Relaxed crystal structures

YbS (Fm-3m), relaxed in r2SCAN:
{"group": "Fm-3m", "cell": {"a": 5.558}, "sites": [["Yb", "4a", 0, 0, 0], ["S", "4b", 0.5, 0.5, 0.5]]}

YbAl2S4 (Cccm), relaxed in r2SCAN:
{"group": "Cccm", "cell": {"a": 5.946, "b": 10.077, "c": 10.096}, "sites": [["Yb", "4a", 0, 0, 0.25], ["Al", "8l", 0.0013, 0.2632, 0], ["S", "8k", 0.25, 0.25, 0.1689], ["S", "8l", 0.23, 0.918, 0]]}

Ca3YbS4 (Pm-3m), relaxed in r2SCAN:
{"group": "Pm-3m", "cell": {"a": 5.668}, "sites": [["Yb", "1a", 0, 0, 0], ["Ca", "3c", 0, 0.5, 0.5], ["S", "1b", 0.5, 0.5, 0.5], ["S", "3d", 0.5, 0, 0]]}

Sr3YbS4 (Pm-3m), relaxed in r2SCAN:
{"group": "Pm-3m", "cell": {"a": 5.945}, "sites": [["Yb", "1a", 0, 0, 0], ["Sr", "3c", 0, 0.5, 0.5], ["S", "1b", 0.5, 0.5, 0.5], ["S", "3d", 0.5, 0, 0]]}

YbMg4S5 (I4/m), relaxed in r2SCAN:
{"group": "I4/m", "cell": {"a": 8.351, "c": 5.351}, "sites": [["Yb", "2a", 0, 0, 0], ["Mg", "8h", 0.1988, 0.3978, 0], ["S", "2b", 0, 0, 0.5], ["S", "8h", 0.3108, 0.1067, 0]]}

YbMgS2 (R-3m), relaxed in r2SCAN:
{"group": "R-3m", "cell": {"a": 3.833, "c": 18.709}, "sites": [["Yb", "3a", 0, 0, 0], ["Mg", "3b", 0, 0, 0.5], ["S", "6c", 0, 0, 0.244]]}

YbMg4S5 (R-3m), relaxed in r2SCAN:
{"group": "R-3m", "cell": {"a": 3.739, "c": 45.848}, "sites": [["Yb", "3a", 0, 0, 0], ["Mg", "6c", 0, 0, 0.4024], ["Mg", "6c", 0, 0, 0.1992], ["S", "6c", 0, 0, 0.2962], ["S", "6c", 0, 0, 0.1017], ["S", "3b", 0, 0, 0.5]]}

Sr4YbS5 (I4/m), relaxed in r2SCAN:
{"group": "I4/m", "cell": {"a": 9.413, "c": 5.963}, "sites": [["Yb", "2a", 0, 0, 0], ["Sr", "8h", 0.201, 0.4018, 0], ["S", "2b", 0, 0, 0.5], ["S", "8h", 0.2895, 0.0953, 0]]}

YbMgS2 (P3m1), relaxed in r2SCAN:
{"group": "P3m1", "cell": {"a": 3.99, "c": 6.618}, "sites": [["Yb", "1a", 0, 0, 0], ["Mg", "1b", "1/3", "2/3", 0.5589], ["S", "1b", "1/3", "2/3", 0.2036], ["S", "1c", "2/3", "1/3", 0.719]]}

La2YbS4 (I-42d), relaxed in r2SCAN:
{"group": "I-42d", "cell": {"a": 8.639, "c": 8.706}, "sites": [["Yb", "4a", 0, 0, 0], ["La", "8d", 0.371, 0.25, 0.125], ["S", "16e", 0.0717, 0.3181, 0.949]]}
